Relaxed structures from a DFT study of Li on Zn's site next to N on O's site in InGaZnO4 (P2/m); Ga and Zn ordered in rows, on the O site with 2 Ga and 2 Zn at a mean 2.03 Å

They can include metastable forms, forms that only their symmetry keeps from distorting, and reference structures, such as a clean host or a free molecule. Many lattices were held, and may come from another functional. Learned potentials proposed many of the starting structures, and made any amorphous part.

A supercell with the defect (24 Ga, 24 In, 1 Li, 1 N, 95 O and 23 Zn atoms, charge +1, net moment 1 μB), relaxed in HSE06:
168
Lattice="-6.6269 -7.6318 8.5523 -6.6422 7.5823 -8.6074 -3.3892 -9.5682 -8.6349" pbc="T T T"
N -9.581 -2.085 -14.427
O -9.067 -2.45 -13.239
O -13.364 -5.798 -12.827
O -9.972 -5.77 -12.665
O -6.729 -5.784 -12.74
O -11.707 -2.885 -12.677
O -8.33 2.822 -12.672
In -11.7 -4.834 -11.728
In -8.359 0.91 -11.678
In -8.387 -4.967 -11.529
In -10.166 -1.881 -11.473
O -11.703 -6.758 -10.723
O -6.823 -3.823 -10.743
O -8.371 -1.056 -10.698
O -10.001 -3.859 -10.602
O -8.364 -6.827 -10.518
Zn -11.68 -6.757 -8.733
Zn -6.69 -3.879 -8.678
Zn -8.333 -1.006 -8.671
Ga -6.659 -9.609 -8.59
Ga -15.044 -6.841 -8.615
Ga -8.362 -6.779 -8.57
Zn -4.979 -6.794 -8.634
Ga -10.022 -3.888 -8.616
Ga -5.007 -0.991 -8.555
Ga -6.666 1.863 -8.606
Ga -8.286 4.751 -8.594
O -13.39 -7.767 -8.453
O -8.409 -4.874 -8.5
O -10.073 -1.994 -8.506
O -6.737 -7.731 -8.38
O -6.616 -1.931 -8.372
O -6.684 3.751 -8.383
O -9.982 -7.684 -8.31
O -11.617 -4.819 -8.35
O -5.001 -4.815 -8.323
O -8.264 0.933 -8.312
Ga -14.808 -10.681 -6.714
O -13.31 -9.675 -6.481
O -8.403 -6.739 -6.482
O -10.034 -3.893 -6.514
O -11.686 -1.047 -6.495
O -5.059 -1.017 -6.457
O -6.75 -9.596 -6.401
O -14.997 -6.791 -6.424
O -11.616 -6.716 -6.374
O -13.256 -3.867 -6.394
O -3.418 -3.881 -6.445
O -6.626 -3.815 -6.379
O -8.256 -0.974 -6.384
O -6.684 1.845 -6.441
O -9.898 1.89 -6.358
O -8.315 4.666 -6.36
O -9.952 -9.566 -6.347
O -4.971 -6.664 -6.309
Ga -8.343 -10.535 -6.156
Ga -10.003 -7.681 -6.17
Ga -11.644 -4.834 -6.2
Ga -8.285 0.922 -6.165
O -4.867 4.737 -6.245
Zn -11.633 -10.565 -6.06
Zn -5.084 -10.558 -6.061
Zn -13.311 -7.743 -6.089
Zn -6.69 -7.657 -6.056
Ga -3.349 -7.623 -6.071
Zn -8.334 -4.809 -6.07
Ga -5.016 -4.789 -6.123
Zn -9.98 -1.956 -6.091
Ga -6.649 -1.942 -6.135
Zn -3.344 -1.943 -6.042
Zn -4.986 0.925 -6.037
Zn -6.605 3.771 -6.03
O -11.639 -4.825 -4.265
O -13.295 -1.984 -4.27
O -8.381 -10.556 -4.208
O -10.002 -7.673 -4.23
O -5.028 -4.753 -4.188
O -6.643 -1.941 -4.212
O -8.289 0.913 -4.231
O -10.008 -13.388 -4.094
O -11.678 -10.516 -4.063
O -13.291 -7.693 -4.087
O -6.683 -7.626 -4.076
O -3.43 -7.565 -4.127
O -8.294 -4.789 -4.104
O -9.949 -1.932 -4.128
O -3.311 -1.913 -4.058
O -11.592 0.931 -4.128
O -4.948 0.93 -4.051
In -13.305 -3.872 -3.154
In -11.681 -12.458 -3.095
In -8.373 -12.456 -3.061
In -9.992 -9.58 -3.105
In -6.745 -9.562 -3.103
In -11.635 -6.693 -3.125
In -8.344 -6.7 -3.081
In -5.057 -6.639 -3.06
In -9.97 -3.852 -3.146
In -6.665 -3.827 -3.062
In -11.64 -0.992 -3.138
In -8.293 -0.996 -3.131
In -6.651 1.84 -3.074
In -9.962 1.874 -3.121
In -13.217 -9.5 -2.963
In -3.34 -3.817 -3.04
In -4.971 -0.981 -3.044
In -3.298 1.847 -3.013
O -11.652 -2.934 -2.188
O -11.69 -14.369 -2.08
O -6.724 -11.491 -2.085
O -8.38 -8.62 -2.085
O -10.008 -5.748 -2.105
O -6.664 -0.062 -2.076
O -9.922 -0.027 -2.057
O -8.378 -14.378 -1.957
O -10.029 -11.485 -1.974
O -11.589 -8.578 -1.954
O -13.299 -5.768 -2.001
O -3.377 -5.728 -2.041
O -8.323 -2.888 -1.991
O -5.017 -2.888 -2.047
O -5.138 -8.543 -1.902
O -6.689 -5.722 -1.946
O -1.656 -2.855 -1.923
O -3.29 -0.047 -1.899
Zn -11.6 -2.986 -0.263
Ga -9.887 -0.033 -0.176
Zn -6.711 -11.502 -0.102
Zn -8.343 -8.618 -0.101
Zn -9.968 -5.753 -0.116
Zn -3.334 -5.708 -0.065
Zn -4.972 -2.874 -0.06
Zn -6.605 -0.045 -0.089
Ga -10.024 -11.515 -0.03
Ga -5.064 -8.591 0.038
Ga -6.682 -5.738 -0.001
Ga -8.314 -2.901 -0.049
O -11.488 -1.004 0.081
O -8.329 -1.027 0.142
O -8.427 -12.522 0.168
O -10.043 -9.626 0.174
O -11.683 -6.735 0.165
O -5.063 -6.7 0.209
O -6.708 -3.854 0.184
O -6.65 -9.555 0.303
O -8.275 -6.679 0.281
O -9.908 -3.814 0.27
O -3.241 -3.764 0.332
O -4.898 -0.937 0.335
O -9.944 -15.413 0.427
O -1.649 -0.976 0.36
O -6.703 -5.758 2.138
O -8.266 -8.57 2.238
O -9.899 -5.716 2.248
O -8.334 -2.918 2.174
O -4.911 -2.847 2.267
Ga -6.659 -9.561 2.412
Ga -8.292 -6.694 2.443
Zn -8.331 -12.43 2.497
Zn -4.986 -6.673 2.508
Ga -9.901 -3.862 2.493
Ga -3.294 -3.814 2.464
Zn -6.624 -3.831 2.554
O -8.31 -6.687 4.378
In -8.277 -8.6 5.487
In -6.634 -5.752 5.521
O -6.648 -7.661 6.458
Li -6.633 -7.652 8.304
